Relaxed surfaces of MnO2 (I4/m)

Miller indices refer to the conventional cell with roughly a = 9.7 Å, c = 2.9 Å. A slab's termination, or an adsorbate's site, needn't be the most stable one. Unless it was free, the lattice is the bulk crystal's, which may come from another functional.

A (110) slab with OH added as an adsorbate (1 H, 16 Mn and 33 O atoms, net moment 1 μB), relaxed in r2SCAN with the first 34 atoms held:
50
Lattice="5.6921 0 0 1.423 6.8534 0 0 0 27.3287" pbc="T T F"
O 1.423 4.319 5.922
O 4.269 4.319 5.922
Mn 2.846 3.685 6.835
Mn 5.692 3.685 6.835
O 1.423 2.593 7.532
O 4.269 2.593 7.532
O 2.846 0.358 8.017
O 5.692 0.358 8.017
O 2.846 4.879 8.18
O 5.692 4.879 8.18
Mn 1.423 1.305 8.837
Mn 4.269 1.305 8.837
Mn 1.423 5.678 9.136
Mn 4.269 5.678 9.136
O 2.846 2.095 9.777
O 5.692 2.095 9.777
O 2.846 6.573 9.97
O 5.692 6.573 9.97
O 1.423 4.304 10.41
O 4.269 4.304 10.41
Mn 2.846 3.342 11.172
Mn 5.692 3.342 11.172
O 1.423 2.466 12.06
O 4.269 2.466 12.06
O 2.846 4.388 12.768
O 5.692 4.388 12.768
Mn 1.423 3.512 13.657
Mn 4.269 3.512 13.657
O 2.846 2.549 14.418
O 5.692 2.549 14.418
O 1.423 0.28 14.859
O 4.269 0.28 14.859
O 1.423 4.759 15.052
O 4.269 4.759 15.052
Mn 2.881 1.185 15.71
Mn 5.66 1.193 15.699
Mn 5.697 5.54 15.988
Mn 2.838 5.581 15.963
O 1.428 1.966 16.64
O 4.279 1.983 16.662
O 1.422 6.501 16.81
O 4.27 6.482 16.823
O 5.722 4.227 17.239
O 2.789 4.242 17.301
Mn 1.468 3.085 17.992
Mn 4.269 3.402 18.144
O 2.827 2.43 18.832
O 5.847 2.649 18.96
H 4.272 5.501 19.079
O 4.259 4.607 19.453

A (110) slab with OH added as an adsorbate (1 H, 16 Mn and 33 O atoms, net moment 1 μB), relaxed in r2SCAN with the first 34 atoms held:
50
Lattice="5.6921 0 0 1.423 6.8534 0 0 0 27.3287" pbc="T T F"
O 1.423 4.319 5.922
O 4.269 4.319 5.922
Mn 2.846 3.685 6.835
Mn 5.692 3.685 6.835
O 1.423 2.593 7.532
O 4.269 2.593 7.532
O 2.846 0.358 8.017
O 5.692 0.358 8.017
O 2.846 4.879 8.18
O 5.692 4.879 8.18
Mn 1.423 1.305 8.837
Mn 4.269 1.305 8.837
Mn 1.423 5.678 9.136
Mn 4.269 5.678 9.136
O 2.846 2.095 9.777
O 5.692 2.095 9.777
O 2.846 6.573 9.97
O 5.692 6.573 9.97
O 1.423 4.304 10.41
O 4.269 4.304 10.41
Mn 2.846 3.342 11.172
Mn 5.692 3.342 11.172
O 1.423 2.466 12.06
O 4.269 2.466 12.06
O 2.846 4.388 12.768
O 5.692 4.388 12.768
Mn 1.423 3.512 13.657
Mn 4.269 3.512 13.657
O 2.846 2.549 14.418
O 5.692 2.549 14.418
O 1.423 0.28 14.859
O 4.269 0.28 14.859
O 1.423 4.759 15.052
O 4.269 4.759 15.052
Mn 2.823 1.2 15.69
Mn 5.714 1.182 15.697
Mn 2.846 5.552 16.005
Mn 5.692 5.587 15.96
O 1.426 1.943 16.639
O 4.267 1.974 16.665
O 1.425 6.495 16.815
O 4.265 6.516 16.827
O 5.676 4.322 17.313
O 2.87 4.292 17.371
Mn 4.343 3.207 17.981
Mn 1.385 3.313 18.07
H 2.773 0.693 18.554
O 2.891 2.533 19.036
O 5.65 2.643 19.005
O 2.888 1.165 19.406

A (110) slab with OH added as an adsorbate (1 H, 16 Mn and 33 O atoms, net moment 1 μB), relaxed in r2SCAN with the first 34 atoms held:
50
Lattice="5.6921 0 0 1.423 6.8534 0 0 0 27.3287" pbc="T T F"
O 1.423 4.319 5.922
O 4.269 4.319 5.922
Mn 2.846 3.685 6.835
Mn 5.692 3.685 6.835
O 1.423 2.593 7.532
O 4.269 2.593 7.532
O 2.846 0.358 8.017
O 5.692 0.358 8.017
O 2.846 4.879 8.18
O 5.692 4.879 8.18
Mn 1.423 1.305 8.837
Mn 4.269 1.305 8.837
Mn 1.423 5.678 9.136
Mn 4.269 5.678 9.136
O 2.846 2.095 9.777
O 5.692 2.095 9.777
O 2.846 6.573 9.97
O 5.692 6.573 9.97
O 1.423 4.304 10.41
O 4.269 4.304 10.41
Mn 2.846 3.342 11.172
Mn 5.692 3.342 11.172
O 1.423 2.466 12.06
O 4.269 2.466 12.06
O 2.846 4.388 12.768
O 5.692 4.388 12.768
Mn 1.423 3.512 13.657
Mn 4.269 3.512 13.657
O 2.846 2.549 14.418
O 5.692 2.549 14.418
O 1.423 0.28 14.859
O 4.269 0.28 14.859
O 1.423 4.759 15.052
O 4.269 4.759 15.052
Mn 2.872 1.192 15.7
Mn 5.664 1.186 15.709
Mn 2.842 5.563 15.976
Mn 5.699 5.558 15.975
O 1.421 1.966 16.64
O 4.256 1.985 16.662
O 1.415 6.497 16.812
O 4.276 6.485 16.822
O 2.816 4.23 17.239
O 5.745 4.239 17.297
Mn 1.386 3.089 17.993
Mn 4.264 3.397 18.136
O 5.716 2.431 18.825
O 2.701 2.642 18.96
H 4.27 5.494 19.074
O 4.277 4.601 19.451

A (110) slab (16 Mn and 32 O atoms), relaxed in r2SCAN with the first 34 atoms held:
48
Lattice="5.6921 0 0 1.423 6.8534 0 0 0 27.3287" pbc="T T F"
O 1.423 4.319 5.922
O 4.269 4.319 5.922
Mn 2.846 3.685 6.835
Mn 5.692 3.685 6.835
O 1.423 2.593 7.532
O 4.269 2.593 7.532
O 2.846 0.358 8.017
O 5.692 0.358 8.017
O 2.846 4.879 8.18
O 5.692 4.879 8.18
Mn 1.423 1.305 8.837
Mn 4.269 1.305 8.837
Mn 1.423 5.678 9.136
Mn 4.269 5.678 9.136
O 2.846 2.095 9.777
O 5.692 2.095 9.777
O 2.846 6.573 9.97
O 5.692 6.573 9.97
O 1.423 4.304 10.41
O 4.269 4.304 10.41
Mn 2.846 3.342 11.172
Mn 5.692 3.342 11.172
O 1.423 2.466 12.06
O 4.269 2.466 12.06
O 2.846 4.388 12.768
O 5.692 4.388 12.768
Mn 1.423 3.512 13.657
Mn 4.269 3.512 13.657
O 2.846 2.549 14.418
O 5.692 2.549 14.418
O 1.423 0.28 14.859
O 4.269 0.28 14.859
O 1.423 4.759 15.052
O 4.269 4.759 15.052
Mn 2.846 1.175 15.693
Mn 5.692 1.175 15.693
Mn 2.846 5.548 15.991
Mn 5.692 5.548 15.991
O 1.423 1.974 16.648
O 4.269 1.972 16.65
O 1.423 6.495 16.811
O 4.269 6.495 16.812
O 2.846 4.26 17.296
O 5.692 4.259 17.295
Mn 1.424 3.169 17.993
Mn 4.27 3.168 17.994
O 2.847 2.536 18.907
O 5.693 2.537 18.908

A (110) slab (16 Mn and 32 O atoms), relaxed in HSE06+D4 with the first 34 atoms held:
48
Lattice="5.6921 0 0 1.423 6.8534 0 0 0 27.3287" pbc="T T F"
O 1.423 4.319 5.922
O 4.269 4.319 5.922
Mn 2.846 3.685 6.835
Mn 5.692 3.685 6.835
O 1.423 2.593 7.532
O 4.269 2.593 7.532
O 2.846 0.358 8.017
O 5.692 0.358 8.017
O 2.846 4.879 8.18
O 5.692 4.879 8.18
Mn 1.423 1.305 8.837
Mn 4.269 1.305 8.837
Mn 1.423 5.678 9.136
Mn 4.269 5.678 9.136
O 2.846 2.095 9.777
O 5.692 2.095 9.777
O 2.846 6.573 9.97
O 5.692 6.573 9.97
O 1.423 4.304 10.41
O 4.269 4.304 10.41
Mn 2.846 3.342 11.172
Mn 5.692 3.342 11.172
O 1.423 2.466 12.06
O 4.269 2.466 12.06
O 2.846 4.388 12.768
O 5.692 4.388 12.768
Mn 1.423 3.512 13.657
Mn 4.269 3.512 13.657
O 2.846 2.549 14.418
O 5.692 2.549 14.418
O 1.423 0.28 14.859
O 4.269 0.28 14.859
O 1.423 4.759 15.052
O 4.269 4.759 15.052
Mn 2.846 1.167 15.68
Mn 5.692 1.167 15.68
Mn 2.846 5.55 15.97
Mn 5.692 5.55 15.97
O 1.423 1.963 16.617
O 4.269 1.963 16.617
O 1.423 6.491 16.779
O 4.269 6.491 16.779
O 2.846 4.261 17.262
O 5.692 4.261 17.262
Mn 1.423 3.171 17.945
Mn 4.269 3.171 17.945
O 2.846 2.53 18.836
O 5.692 2.53 18.836
